Relaxed point defects in OSr4Sb2 (I4/mmm)

Each is one defect in a periodic cell, named by the atoms that it adds and removes. Nearby atoms may have rearranged, and its site needn't be the most stable one. Unless it was free, the lattice is the bulk crystal's, which may come from another functional.

Sr in place of one O atom (O7Sb16Sr33, charge +2), relaxed in r2SCAN+rVV10:
56
Lattice="-9.9145 0 0 0 -9.9145 0 -4.9573 -4.9573 17.2128" pbc="T T T"
Sr -9.887 -7.378 0.062
Sr -4.918 -7.407 0.064
Sr -7.383 -4.957 0.102
Sr -2.451 -4.956 0.068
Sr -9.873 -2.535 0.069
Sr -4.913 -2.505 0.059
O -9.879 -4.956 0.213
Sr -7.352 -9.923 0.27
Sb -2.458 -7.459 2.399
Sb -7.378 -7.434 2.447
Sb -2.457 -2.453 2.395
Sb -7.375 -2.49 2.452
Sr -9.883 -4.958 2.93
Sr -4.908 -4.955 2.995
Sr -9.919 -9.912 3.102
Sr -4.874 -9.915 3.051
Sr -7.391 -7.385 5.712
Sr -2.436 -7.41 5.683
Sr -7.395 -2.526 5.715
Sr -2.438 -2.503 5.681
Sb -9.898 -9.915 6.323
Sb -4.886 -9.914 6.303
Sb -9.877 -4.959 6.318
Sb -4.905 -4.959 6.33
Sr -7.391 -9.913 8.484
Sr -9.885 -12.396 8.666
Sr -4.897 -12.397 8.667
Sr -12.348 -9.915 8.658
Sr -9.884 -7.433 8.67
Sr -4.897 -7.434 8.667
Sr -12.343 -4.958 8.71
Sr -7.397 -4.958 8.723
O -7.394 -12.365 8.807
O -7.391 -7.464 8.813
O -12.348 -12.402 8.88
O -12.347 -7.429 8.878
Sb -9.915 -9.91 11.015
Sb -4.878 -9.919 10.996
Sb -9.875 -4.954 11.113
Sb -4.908 -4.96 11.063
Sr -7.405 -12.017 11.356
Sr -7.398 -7.816 11.358
Sr -12.325 -12.335 11.499
Sr -12.329 -7.495 11.496
Sr -7.374 -4.956 13.03
Sr -4.883 -9.907 14.285
Sr -4.392 -4.96 14.344
Sr -9.901 -9.918 14.388
Sr -10.284 -4.948 14.559
Sb -12.359 -12.314 14.926
Sb -7.38 -12.326 14.853
Sb -12.355 -7.508 14.922
Sb -7.373 -7.5 14.856
O -9.913 -4.955 17.085
Sr -7.459 -14.862 17.21
O -9.869 -9.913 17.193

Sr in place of one O atom (O7Sb16Sr33, charge +4), relaxed in r2SCAN+rVV10:
56
Lattice="-9.9145 0 0 0 -9.9145 0 -4.9573 -4.9573 17.2128" pbc="T T T"
Sr -2.617 -0.005 0.019
Sr -4.924 -7.391 0.103
Sr -9.878 -7.279 0.079
Sr -7.371 -4.954 0.135
Sr -2.475 -4.958 0.101
Sr -9.888 -2.633 0.077
Sr -4.924 -2.525 0.102
Sr -7.28 -9.911 0.232
O -9.885 -4.956 0.173
O -4.917 -4.958 0.292
Sb -7.447 -7.485 2.43
Sb -2.389 -7.521 2.37
Sb -7.456 -2.43 2.427
Sb -2.393 -2.402 2.38
Sr -9.887 -4.957 3.019
Sr -4.909 -4.957 2.958
Sr -4.894 -9.915 3.082
Sr -9.895 -9.917 3.258
Sr -7.383 -7.381 5.732
Sr -2.44 -7.41 5.699
Sr -7.384 -2.53 5.734
Sr -2.443 -2.503 5.705
Sb -4.881 -9.909 6.293
Sb -9.873 -4.96 6.323
Sb -4.902 -4.957 6.293
Sb -9.897 -9.911 6.384
Sr -7.376 -9.913 8.48
Sr -4.892 -12.394 8.639
Sr -4.892 -7.435 8.636
Sr -9.881 -12.402 8.664
Sr -12.353 -9.913 8.654
Sr -9.88 -7.425 8.671
Sr -12.342 -4.957 8.687
Sr -7.399 -4.958 8.691
O -7.387 -12.368 8.788
O -7.384 -7.46 8.792
O -12.345 -12.401 8.861
O -12.345 -7.426 8.87
Sb -9.901 -9.912 11.017
Sb -4.868 -9.919 10.997
Sb -4.925 -4.96 11.005
Sb -9.897 -4.955 11.119
Sr -7.386 -12.033 11.313
Sr -7.376 -7.807 11.313
Sr -12.323 -12.327 11.45
Sr -12.328 -7.503 11.453
Sr -7.389 -4.958 12.988
Sr -4.354 -4.948 14.128
Sr -9.9 -9.916 14.259
Sr -4.889 -9.911 14.251
Sr -10.28 -4.955 14.506
Sb -7.348 -12.377 14.897
Sb -7.357 -7.457 14.893
Sb -12.376 -12.338 14.957
Sb -12.382 -7.472 14.963
O -9.927 -4.958 17.145

Sr in place of one O atom (O7Sb16Sr33, charge -2), relaxed in r2SCAN+rVV10:
56
Lattice="-9.9145 0 0 0 -9.9145 0 -4.9573 -4.9573 17.2128" pbc="T T T"
O -4.96 -9.913 0.007
Sr -4.964 -7.411 0.006
O -9.918 -4.955 0.018
O -4.961 -4.956 0
Sr -2.505 -4.952 0.007
Sr -2.664 -9.893 0.066
Sr -0.022 -7.252 0.07
Sb -7.441 -7.441 2.385
Sb -2.525 -7.395 2.416
Sb -7.44 -2.477 2.372
Sb -2.478 -2.471 2.383
Sr -4.996 -9.904 2.916
Sr -4.964 -4.951 2.918
Sr -9.926 -4.92 2.914
Sr -9.901 -9.927 2.987
Sr -7.444 -7.444 5.687
Sr -2.487 -7.429 5.69
Sr -7.458 -2.46 5.675
Sr -2.472 -2.473 5.69
Sb -4.967 -9.906 6.234
Sb -4.966 -4.952 6.25
Sb -9.922 -4.948 6.234
Sb -9.916 -9.911 6.269
Sr -9.915 -12.384 8.614
O -7.438 -12.391 8.604
O -2.481 -12.392 8.607
Sr -7.446 -9.914 8.614
Sr -2.478 -9.916 8.601
Sr -9.915 -7.436 8.602
O -7.438 -7.434 8.603
Sr -4.962 -7.433 8.604
O -2.481 -7.435 8.605
Sr -7.432 -4.954 8.593
Sr -2.483 -4.954 8.604
Sr -4.96 -2.484 8.592
Sb -4.958 -4.957 10.936
Sb -9.913 -9.918 10.959
Sb -4.952 -9.921 10.973
Sb -9.911 -4.962 10.972
Sr -12.402 -12.396 11.525
Sr -7.423 -12.408 11.535
Sr -12.387 -7.441 11.521
Sr -7.435 -7.426 11.521
Sr -4.975 -4.942 14.224
Sr -4.951 -9.951 14.286
Sr -9.914 -9.919 14.285
Sr -9.88 -4.964 14.288
Sb -12.4 -12.396 14.828
Sb -7.435 -12.39 14.842
Sb -12.353 -7.478 14.797
Sb -7.436 -7.432 14.827
Sr -4.94 -7.618 17.142
Sr -12.212 -4.977 17.144
Sr -12.371 -9.918 17.21
Sr -9.913 -7.459 17.208
Sr -4.957 -4.958 17.21

Sr in place of one O atom (O7Sb16Sr33, charge +3, atomic moments summing to 0.2 μB), relaxed in r2SCAN+rVV10:
56
Lattice="-9.9145 0 0 0 -9.9145 0 -4.9573 -4.9573 17.2128" pbc="T T T"
Sr -2.552 -9.912 0.003
Sr -4.92 -7.399 0.096
Sr -9.882 -7.33 0.078
Sr -7.376 -4.957 0.137
Sr -2.462 -4.957 0.099
Sr -9.878 -2.584 0.079
Sr -4.917 -2.517 0.094
O -9.882 -4.957 0.23
Sr -7.318 -9.918 0.252
O -4.913 -4.958 0.295
Sb -7.418 -7.47 2.441
Sb -2.419 -7.497 2.388
Sb -7.42 -2.452 2.442
Sb -2.422 -2.421 2.389
Sr -4.907 -4.957 2.938
Sr -9.883 -4.958 2.969
Sr -4.881 -9.915 3.062
Sr -9.902 -9.915 3.164
Sr -7.386 -7.376 5.712
Sr -2.441 -7.407 5.678
Sr -7.388 -2.535 5.713
Sr -2.443 -2.505 5.68
Sb -9.902 -9.911 6.346
Sb -4.883 -9.911 6.297
Sb -9.878 -4.957 6.318
Sb -4.904 -4.957 6.306
Sr -7.384 -9.913 8.471
Sr -4.895 -12.397 8.648
Sr -12.353 -9.913 8.648
Sr -4.894 -7.431 8.646
Sr -9.885 -12.401 8.656
Sr -9.885 -7.425 8.661
Sr -12.345 -4.957 8.695
Sr -7.396 -4.957 8.709
O -7.392 -12.365 8.799
O -7.388 -7.461 8.8
O -12.348 -12.401 8.878
O -12.348 -7.426 8.881
Sb -9.905 -9.911 10.992
Sb -4.872 -9.917 10.988
Sb -4.913 -4.959 11.049
Sb -9.886 -4.953 11.112
Sr -7.393 -12.025 11.322
Sr -7.385 -7.805 11.322
Sr -12.326 -12.336 11.466
Sr -12.334 -7.492 11.468
Sr -7.389 -4.956 13.003
Sr -9.896 -9.919 14.26
Sr -4.888 -9.91 14.255
Sr -4.379 -4.956 14.259
Sr -10.28 -4.956 14.54
Sb -12.36 -12.317 14.942
Sb -7.375 -12.341 14.874
Sb -12.356 -7.508 14.944
Sb -7.373 -7.489 14.87
O -9.916 -4.957 17.12

Sr in place of one O atom (O7Sb16Sr33, charge -1, atomic moments summing to 0.5 μB), loosely relaxed in r2SCAN+rVV10:
56
Lattice="-9.9145 0 0 0 -9.9145 0 -4.9573 -4.9573 17.2128" pbc="T T T"
O -4.95 -9.912 0.02
Sr -4.941 -7.405 0.009
O -4.961 -4.956 -0.001
Sr -2.511 -4.975 0.011
Sr -7.41 -4.942 0.003
Sr -9.862 -7.231 0.146
O -9.918 -4.959 0.052
Sr -2.681 -0.054 0.156
Sb -7.557 -2.349 2.308
Sb -7.413 -7.391 2.407
Sb -2.518 -7.405 2.424
Sb -2.53 -2.507 2.411
Sr -4.963 -4.951 2.913
Sr -9.939 -4.894 2.944
Sr -5.024 -9.89 2.951
Sr -9.956 -9.863 3.183
Sr -7.428 -7.427 5.715
Sr -2.505 -7.414 5.724
Sr -7.449 -2.466 5.698
Sr -2.489 -2.485 5.715
Sb -4.969 -9.906 6.241
Sb -9.923 -4.945 6.238
Sb -4.977 -4.937 6.237
Sb -9.924 -9.904 6.355
Sr -9.917 -12.396 8.626
Sr -4.96 -12.385 8.594
O -2.481 -12.391 8.603
Sr -7.436 -9.912 8.628
Sr -2.485 -9.915 8.618
Sr -9.915 -7.429 8.616
O -7.439 -7.434 8.601
Sr -4.962 -7.441 8.601
O -2.481 -7.435 8.603
Sr -7.443 -4.957 8.591
Sr -2.476 -4.953 8.598
O -7.439 -2.477 8.604
Sb -4.95 -4.967 10.835
Sb -9.902 -9.929 10.975
Sb -4.953 -9.922 10.971
Sb -9.911 -4.962 10.969
Sr -12.389 -12.381 11.488
Sr -7.427 -12.406 11.507
Sr -12.368 -7.457 11.48
Sr -7.453 -7.437 11.488
Sr -4.938 -4.998 13.967
Sr -4.936 -9.981 14.246
Sr -9.92 -9.915 14.29
Sr -9.839 -4.981 14.252
Sb -12.371 -12.377 14.816
Sb -12.377 -7.452 14.804
Sb -7.451 -7.471 14.816
Sb -7.312 -12.523 14.906
Sr -12.171 -14.814 17.081
Sr -5.02 -7.651 17.094
Sr -4.952 -4.957 17.112
Sr -9.929 -7.464 17.21

Sr in place of one Sb atom (O8Sb15Sr33, charge +1, atomic moments summing to 0.5 μB), loosely relaxed in r2SCAN+rVV10:
56
Lattice="-9.9145 0 0 0 -9.9145 0 -4.9573 -4.9573 17.2128" pbc="T T T"
Sr -4.957 -7.432 0.044
Sr -2.485 -4.958 0.049
Sr -4.959 -2.483 0.045
Sr -7.43 -4.956 0.052
O -4.959 -4.957 0.323
Sr -9.921 -9.915 2.22
Sb -7.492 -7.507 2.431
Sb -2.419 -7.502 2.423
Sb -7.498 -2.409 2.423
Sb -2.421 -2.415 2.439
Sr -4.951 -4.954 2.872
Sr -4.954 -9.916 3.004
Sr -9.916 -4.957 2.97
Sr -9.88 -9.916 5.372
Sr -2.62 -7.296 5.814
Sr -7.265 -7.248 5.772
Sr -7.294 -2.626 5.806
Sr -2.652 -2.641 5.801
Sb -4.981 -9.906 6.264
Sb -9.911 -4.954 6.252
Sb -4.957 -4.955 6.311
Sr -7.429 -9.919 8.614
Sr -2.49 -9.906 8.599
Sr -9.92 -7.422 8.606
Sr -9.905 -2.488 8.603
O -12.402 -12.4 8.688
O -7.41 -12.418 8.724
Sr -4.953 -12.375 8.741
Sr -4.964 -7.449 8.741
O -2.503 -7.41 8.673
Sr -12.376 -4.951 8.733
Sr -7.451 -4.961 8.748
O -7.428 -7.424 8.771
Sb -9.925 -9.912 10.931
Sb -4.95 -9.912 11.009
Sb -9.922 -4.955 11.012
Sb -4.948 -4.952 11.032
Sr -12.373 -12.374 11.487
Sr -7.454 -12.374 11.497
Sr -12.375 -7.451 11.502
Sr -7.457 -7.454 11.478
Sr -9.913 -9.917 14.185
Sr -4.96 -9.917 14.29
Sr -9.913 -4.956 14.306
Sr -4.961 -4.957 14.299
Sb -12.356 -12.35 14.844
Sb -7.475 -12.349 14.843
Sb -12.356 -7.483 14.844
Sb -7.471 -7.483 14.844
Sr -4.959 -12.334 17.087
O -4.957 -9.915 17.147
Sr -4.959 -7.496 17.088
Sr -12.335 -4.957 17.084
O -9.915 -4.958 17.063
Sr -7.496 -4.957 17.082
O -4.959 -4.959 17.062

Sr in place of one Sb atom (O8Sb15Sr33, charge +3), relaxed in r2SCAN+rVV10:
56
Lattice="-9.9145 0 0 0 -9.9145 0 -4.9573 -4.9573 17.2128" pbc="T T T"
O -5.049 -9.916 0.044
Sr -0.091 -7.403 0.019
Sr -2.566 -4.957 0.05
Sr -0.092 -2.513 0.023
Sr -7.527 -9.915 0.093
O -0.139 -9.914 0.112
Sr -5.054 -7.421 0.052
Sr -7.52 -4.959 0.125
Sr -5.052 -2.495 0.051
O -5.057 -4.957 0.292
O -0.074 -4.959 0.252
Sb -2.585 -7.424 2.378
Sb -2.576 -2.498 2.388
Sb -7.55 -7.502 2.533
Sb -7.557 -2.413 2.524
Sr -10.412 -9.909 2.551
Sr -4.795 -9.922 2.801
Sr -10.028 -4.963 2.898
Sr -4.969 -4.956 2.871
Sr -7.913 -9.917 4.624
Sr -2.505 -7.373 5.73
Sr -2.509 -2.547 5.747
Sr -7.267 -6.965 5.927
Sr -7.256 -2.972 5.889
Sb -5.055 -9.906 6.173
Sb -4.817 -4.959 6.287
Sb -9.907 -4.944 6.259
O -2.442 -7.46 8.32
O -2.443 -2.445 8.307
O -7.411 -7.402 8.44
O -7.41 -2.506 8.436
Sr -4.918 -12.393 8.635
Sr -7.389 -9.914 8.634
Sr -2.49 -9.909 8.578
Sr -9.902 -7.42 8.593
Sr -4.912 -7.426 8.642
Sr -12.35 -4.954 8.622
Sr -9.898 -2.482 8.585
Sr -7.424 -4.951 8.839
Sb -9.929 -9.909 10.914
Sb -4.932 -9.912 10.964
Sb -4.909 -4.955 11.02
Sb -9.94 -4.947 11.018
Sr -7.447 -12.368 11.623
Sr -7.446 -7.452 11.619
Sr -12.389 -12.39 11.654
Sr -12.388 -7.433 11.656
Sr -9.99 -9.915 14.261
Sr -5.011 -9.914 14.278
Sr -4.997 -4.957 14.333
Sr -10.043 -4.959 14.362
Sb -12.472 -12.371 14.929
Sb -7.524 -12.347 14.869
Sb -12.473 -7.461 14.931
Sb -7.519 -7.479 14.867
Sr -7.568 -4.959 17.044

Sr in place of one Sb atom (O8Sb15Sr33, charge +5), relaxed in r2SCAN+rVV10:
56
Lattice="-9.9145 0 0 0 -9.9145 0 -4.9573 -4.9573 17.2128" pbc="T T T"
O -0.008 -9.798 0.029
Sr -4.964 -7.355 0.037
Sr -7.422 -4.883 0.072
Sr -2.504 -4.88 0.073
Sr -9.921 -2.429 0.072
Sr -4.965 -2.411 0.106
O -9.92 -4.896 0.164
O -4.964 -4.87 0.349
Sr -9.926 -9.496 2.432
Sb -7.423 -7.409 2.403
Sb -2.506 -7.397 2.392
Sb -7.493 -2.336 2.522
Sb -2.429 -2.338 2.533
Sr -9.912 -5.212 2.76
Sr -4.954 -9.804 2.945
Sr -4.964 -4.957 2.862
Sr -9.915 -2.144 4.506
Sr -7.281 -7.294 5.738
Sr -2.625 -7.288 5.721
Sr -6.921 -2.655 5.87
Sr -2.97 -2.653 5.895
Sb -9.909 -4.859 6.181
Sb -4.952 -9.891 6.275
Sb -4.952 -5.056 6.319
O -7.483 -7.469 8.251
O -2.419 -7.466 8.255
O -7.424 -2.456 8.355
O -2.476 -2.451 8.358
Sr -4.951 -7.435 8.637
Sr -12.396 -4.976 8.646
Sr -7.422 -4.973 8.643
Sr -7.335 -9.902 8.679
Sr -2.569 -9.897 8.683
Sr -9.909 -7.329 8.655
Sr -9.907 -2.572 8.696
Sr -4.954 -12.405 8.823
Sb -9.906 -9.891 10.835
Sb -4.953 -9.879 11.028
Sb -9.906 -4.958 11.005
Sb -4.948 -4.985 11.025
Sr -12.383 -12.402 11.693
Sr -7.43 -12.409 11.696
Sr -12.402 -7.385 11.732
Sr -7.42 -7.392 11.729
Sr -9.92 -9.842 14.233
Sr -4.963 -9.801 14.345
Sr -9.924 -4.905 14.412
Sr -4.964 -4.932 14.377
Sb -12.361 -12.279 14.886
Sb -7.485 -12.279 14.884
Sb -7.462 -7.398 14.948
Sb -12.388 -7.399 14.95
Sr -4.965 -12.27 17.02
Sr -12.359 -14.793 17.19
O -9.92 -14.808 17.196
Sr -7.482 -14.794 17.185

Sr in place of one Sb atom (O8Sb15Sr33, charge -1, atomic moments summing to 0.6 μB), relaxed in r2SCAN+rVV10:
56
Lattice="-9.9145 0 0 0 -9.9145 0 -4.9573 -4.9573 17.2128" pbc="T T T"
O -4.873 -4.923 0.045
Sr -2.403 -4.919 0.036
Sb -7.329 -7.375 2.285
Sb -7.307 -2.46 2.282
Sb -2.367 -7.448 2.381
Sb -2.372 -2.389 2.388
Sr -9.585 -9.868 2.517
Sr -4.972 -4.947 2.809
Sr -4.921 -9.882 2.925
Sr -9.823 -4.883 2.993
Sr -10.792 -10.055 5.498
Sr -7.557 -7.492 5.632
Sr -2.682 -7.099 5.646
Sr -2.783 -2.911 5.636
Sr -7.495 -2.445 5.63
Sb -4.766 -9.957 6.218
Sb -5.162 -5.021 6.249
Sb -10.012 -4.964 6.287
Sr -7.503 -9.946 8.596
Sr -10.012 -7.512 8.611
Sr -10.01 -2.495 8.641
Sr -5.015 -12.419 8.703
Sr -2.524 -9.956 8.702
Sr -5.014 -7.488 8.681
Sr -7.539 -4.99 8.657
O -7.489 -12.42 8.822
O -7.494 -7.471 8.795
Sr -12.438 -4.992 8.814
O -12.49 -12.469 9.021
O -12.484 -7.431 8.992
Sb -9.938 -9.943 11.026
Sb -5.022 -9.944 11.029
Sb -9.939 -4.997 11.037
Sb -5.056 -4.991 11.026
Sr -7.501 -7.473 11.448
Sr -12.423 -12.394 11.514
Sr -7.504 -12.401 11.457
Sr -12.425 -7.49 11.504
Sr -9.852 -9.889 14.276
Sr -4.928 -9.89 14.305
Sr -9.827 -4.932 14.302
Sr -4.923 -4.927 14.279
Sb -12.321 -12.353 14.832
Sb -7.37 -12.357 14.84
Sb -12.32 -7.41 14.825
Sb -7.376 -7.409 14.844
O -9.823 -14.839 17.102
O -14.807 -9.875 17.088
Sr -14.794 -7.422 17.143
Sr -12.272 -4.923 17.076
O -14.768 -14.833 17.196
Sr -7.363 -14.834 17.202
Sr -9.83 -12.359 17.185
Sr -14.793 -12.329 17.152
Sr -12.322 -9.873 17.168
Sr -9.826 -7.402 17.191

Sr in place of one Sb atom (O8Sb15Sr33, charge -3, atomic moments summing to 1.1 μB), relaxed in r2SCAN+rVV10:
56
Lattice="-9.9145 0 0 0 -9.9145 0 -4.9573 -4.9573 17.2128" pbc="T T T"
Sb -7.321 -7.387 2.269
Sb -2.428 -7.429 2.259
Sb -7.315 -2.503 2.26
Sb -2.425 -2.455 2.286
Sr -9.728 -9.856 2.569
Sr -4.833 -9.897 3.009
Sr -4.881 -4.969 2.953
Sr -9.945 -4.921 3.062
Sr -2.564 -7.131 5.539
Sr -7.485 -7.454 5.592
Sr -2.773 -2.861 5.576
Sr -7.432 -2.46 5.561
Sr -10.443 -10.137 5.685
Sb -4.896 -9.932 6.268
Sb -5.128 -5.004 6.314
Sb -9.965 -4.848 6.333
Sr -7.51 -9.934 8.636
Sr -10.002 -7.455 8.645
Sr -9.996 -12.383 8.719
Sr -5.02 -12.396 8.717
Sr -2.548 -9.927 8.706
Sr -5.01 -7.461 8.672
Sr -7.523 -4.956 8.7
Sr -2.536 -4.964 8.787
O -7.488 -7.439 8.899
O -7.47 -12.408 8.989
O -12.483 -7.403 9.036
O -12.499 -12.442 9.062
Sb -5.021 -9.908 11.039
Sb -9.962 -9.903 11.056
Sb -9.961 -4.966 11.056
Sb -5.035 -4.974 11.059
Sr -12.435 -12.378 11.528
Sr -7.497 -12.374 11.495
Sr -12.427 -7.46 11.512
Sr -7.501 -7.464 11.464
Sr -9.882 -9.906 14.333
Sr -4.922 -9.901 14.321
Sr -9.863 -4.953 14.32
Sr -4.916 -4.952 14.3
Sb -12.354 -12.401 14.822
Sb -7.37 -12.396 14.809
Sb -12.354 -7.419 14.823
Sb -7.368 -7.417 14.802
O -9.854 -9.909 16.916
O -4.907 -9.9 16.943
O -9.844 -4.949 16.943
Sr -14.814 -12.351 17.148
Sr -9.847 -12.38 17.146
Sr -7.383 -9.902 17.147
Sr -12.292 -4.953 17.133
O -14.793 -4.942 17.121
Sr -7.387 -4.947 17.14
Sr -12.334 -9.902 17.169
Sr -14.809 -7.446 17.164
Sr -9.845 -7.433 17.151

Sr in place of one Sb atom (O8Sb15Sr33, charge +2, atomic moments summing to 0.2 μB), loosely relaxed in r2SCAN+rVV10:
56
Lattice="-9.9145 0 0 0 -9.9145 0 -4.9573 -4.9573 17.2128" pbc="T T T"
O -5.069 -9.918 0.038
Sr -0.105 -7.417 0.029
Sr -2.582 -4.966 0.03
Sr -5.072 -2.497 0.037
Sr -7.546 -9.919 0.098
O -0.155 -9.929 0.088
Sr -5.068 -7.43 0.051
Sr -7.535 -4.964 0.119
O -0.09 -4.965 0.232
O -5.075 -4.966 0.255
Sb -2.62 -2.522 2.343
Sb -2.598 -7.424 2.368
Sb -7.573 -7.505 2.541
Sb -7.579 -2.407 2.531
Sr -10.448 -9.962 2.557
Sr -4.869 -9.921 2.852
Sr -10.026 -4.951 2.914
Sr -4.984 -4.966 2.874
Sr -8.157 -9.877 4.786
Sr -2.467 -7.41 5.721
Sr -2.468 -2.51 5.712
Sr -7.242 -2.93 5.887
Sr -7.212 -7.013 5.957
Sb -5.066 -9.894 6.187
Sb -9.867 -4.959 6.255
Sb -4.781 -4.953 6.286
O -2.424 -2.45 8.328
O -2.411 -7.458 8.353
Sr -9.874 -12.371 8.549
Sr -2.472 -9.912 8.542
O -7.386 -2.496 8.487
Sr -4.892 -12.386 8.625
Sr -7.364 -9.896 8.627
Sr -9.853 -7.45 8.557
O -7.351 -7.371 8.637
Sr -12.306 -4.951 8.606
Sr -4.877 -7.415 8.67
Sr -7.415 -4.937 8.846
Sb -9.919 -9.911 10.928
Sb -4.891 -9.915 10.97
Sb -9.929 -4.935 11.01
Sb -4.877 -4.935 11.012
Sr -7.43 -7.438 11.543
Sr -12.369 -12.389 11.631
Sr -7.442 -12.357 11.586
Sr -12.356 -7.434 11.621
Sr -9.995 -9.916 14.266
Sr -5.018 -9.917 14.281
Sr -10.044 -4.959 14.346
Sr -5.011 -4.955 14.327
Sb -7.535 -7.477 14.837
Sb -12.482 -12.37 14.927
Sb -7.531 -12.357 14.855
Sb -12.484 -7.464 14.913
Sr -7.587 -4.967 17.051
Sr -5.065 -7.477 17.206

Sr in place of one Sb atom (O8Sb15Sr33, charge +4, atomic moments summing to 0.2 μB), relaxed in r2SCAN+rVV10:
56
Lattice="-9.9145 0 0 0 -9.9145 0 -4.9573 -4.9573 17.2128" pbc="T T T"
Sr -0.084 -7.395 0.003
Sr -0.083 -2.514 0.009
Sr -7.507 -9.913 0.078
O -5.031 -9.914 0.098
O -0.124 -9.911 0.086
Sr -5.041 -7.416 0.06
Sr -7.509 -4.957 0.119
Sr -2.559 -4.954 0.056
Sr -5.039 -2.496 0.058
O -9.98 -4.956 0.238
O -5.047 -4.955 0.322
Sb -2.556 -7.427 2.394
Sb -2.548 -2.49 2.403
Sr -10.366 -9.907 2.506
Sb -7.554 -7.5 2.535
Sb -7.559 -2.414 2.525
Sr -4.749 -9.922 2.769
Sr -10.025 -4.961 2.892
Sr -4.962 -4.954 2.866
Sr -7.813 -9.916 4.556
Sr -2.572 -7.317 5.721
Sr -2.57 -2.6 5.737
Sr -7.271 -6.949 5.9
Sr -7.267 -2.983 5.874
Sb -5.038 -9.91 6.174
Sb -9.922 -4.955 6.257
Sb -4.848 -4.957 6.302
O -2.445 -7.476 8.285
O -2.444 -2.436 8.278
O -7.439 -7.42 8.389
O -7.438 -2.495 8.387
Sr -2.539 -9.912 8.618
Sr -9.918 -7.371 8.639
Sr -4.928 -7.424 8.638
Sr -12.38 -4.958 8.625
Sr -9.915 -2.539 8.636
Sr -4.932 -2.488 8.632
Sr -7.37 -9.915 8.661
Sr -7.419 -4.955 8.818
Sb -9.936 -9.913 10.868
Sb -4.95 -9.915 10.977
Sb -9.951 -4.953 11.023
Sb -4.925 -4.959 11.025
Sr -12.412 -12.399 11.686
Sr -7.437 -12.384 11.657
Sr -12.413 -7.426 11.69
Sr -7.439 -7.445 11.655
Sr -9.989 -9.913 14.244
Sr -5.011 -9.91 14.304
Sr -4.992 -4.954 14.35
Sr -10.033 -4.955 14.362
Sb -12.455 -12.364 14.943
Sb -7.53 -12.337 14.88
Sb -12.456 -7.457 14.944
Sb -7.524 -7.48 14.88
Sr -7.557 -4.955 17.037

Sr in place of one Sb atom (O8Sb15Sr33, charge -2, atomic moments summing to 0.3 μB), relaxed in r2SCAN+rVV10:
56
Lattice="-9.9145 0 0 0 -9.9145 0 -4.9573 -4.9573 17.2128" pbc="T T T"
Sb -2.369 -7.482 2.344
Sb -7.302 -7.371 2.288
Sb -7.297 -2.485 2.286
Sb -2.389 -2.382 2.328
Sr -9.608 -9.909 2.516
Sr -4.895 -9.894 2.941
Sr -4.87 -4.956 2.94
Sr -9.935 -4.862 3.062
Sr -10.737 -10.02 5.527
Sr -7.51 -7.451 5.629
Sr -2.679 -7.024 5.589
Sr -2.717 -2.959 5.584
Sr -7.505 -2.452 5.598
Sb -4.817 -9.935 6.213
Sb -9.964 -4.981 6.338
Sb -5.177 -4.998 6.32
Sr -10.009 -12.386 8.644
Sr -7.522 -9.947 8.612
Sr -10.021 -7.507 8.628
Sr -5.021 -12.414 8.703
Sr -2.542 -9.943 8.703
Sr -5.018 -7.475 8.686
Sr -7.542 -4.984 8.715
O -7.504 -7.475 8.836
Sr -12.443 -4.984 8.828
O -7.492 -12.413 8.887
O -12.492 -12.457 9.03
O -12.489 -7.424 9.016
Sb -5.031 -9.932 11.036
Sb -5.047 -4.986 11.044
Sb -9.953 -9.934 11.062
Sb -9.957 -4.99 11.058
Sr -12.427 -12.377 11.516
Sr -7.509 -12.38 11.47
Sr -12.429 -7.492 11.518
Sr -7.508 -7.485 11.462
Sr -9.861 -9.895 14.35
Sr -4.922 -9.896 14.322
Sr -9.84 -4.939 14.318
Sr -4.916 -4.936 14.28
Sb -12.341 -12.37 14.831
Sb -7.358 -12.377 14.833
Sb -12.339 -7.412 14.83
Sb -7.357 -7.409 14.82
O -9.827 -9.892 17.004
O -4.899 -9.885 17.005
O -9.827 -4.931 17.006
Sr -14.798 -7.435 17.14
Sr -12.272 -4.931 17.087
O -14.763 -14.845 17.163
Sr -7.364 -14.848 17.157
Sr -9.828 -12.363 17.163
Sr -14.79 -12.336 17.159
Sr -12.319 -9.882 17.188
Sr -7.363 -9.884 17.196
Sr -9.825 -7.416 17.16

Sr in place of one Sb atom (O8Sb15Sr33, charge -4, atomic moments summing to 0.3 μB), relaxed in r2SCAN+rVV10:
56
Lattice="-9.9145 0 0 0 -9.9145 0 -4.9573 -4.9573 17.2128" pbc="T T T"
Sb -2.439 -7.418 2.219
Sb -2.423 -2.435 2.249
Sb -7.315 -7.372 2.274
Sb -7.305 -2.491 2.253
Sr -9.774 -9.852 2.566
Sr -4.856 -4.942 2.963
Sr -4.813 -9.893 3.056
Sr -9.976 -4.89 3.087
Sr -2.545 -7.142 5.509
Sr -2.753 -2.841 5.521
Sr -7.415 -2.448 5.541
Sr -7.52 -7.464 5.583
Sr -10.369 -10.203 5.679
Sb -4.958 -9.927 6.29
Sb -5.143 -5.012 6.323
Sb -9.952 -4.879 6.349
Sr -10.002 -12.389 8.714
Sr -5.024 -12.401 8.715
Sr -7.526 -9.953 8.657
Sr -2.539 -9.952 8.693
Sr -10.009 -7.477 8.653
Sr -5.015 -7.485 8.661
Sr -7.532 -4.967 8.705
Sr -2.532 -4.972 8.775
O -7.497 -7.455 8.899
O -7.47 -12.425 9.019
O -12.482 -7.421 9.03
O -12.509 -12.454 9.097
Sb -5.019 -9.923 11.047
Sb -9.967 -9.923 11.094
Sb -9.969 -4.988 11.065
Sb -5.034 -4.991 11.064
Sr -12.434 -12.387 11.534
Sr -7.501 -12.389 11.498
Sr -12.436 -7.479 11.507
Sr -7.508 -7.48 11.455
Sr -9.88 -9.895 14.344
Sr -4.917 -9.891 14.321
Sr -9.867 -4.941 14.323
Sr -4.907 -4.939 14.312
Sb -12.35 -12.384 14.835
Sb -7.367 -12.379 14.806
Sb -12.349 -7.408 14.815
Sb -7.367 -7.405 14.795
O -9.849 -9.893 16.905
O -4.9 -9.886 16.924
O -9.845 -4.937 16.915
Sr -12.29 -14.849 17.145
Sr -7.385 -14.845 17.126
Sr -7.378 -9.885 17.141
O -14.789 -4.926 17.086
Sr -9.846 -12.368 17.154
Sr -14.808 -12.336 17.163
Sr -12.327 -9.892 17.186
Sr -14.807 -7.431 17.165
Sr -9.835 -7.417 17.157
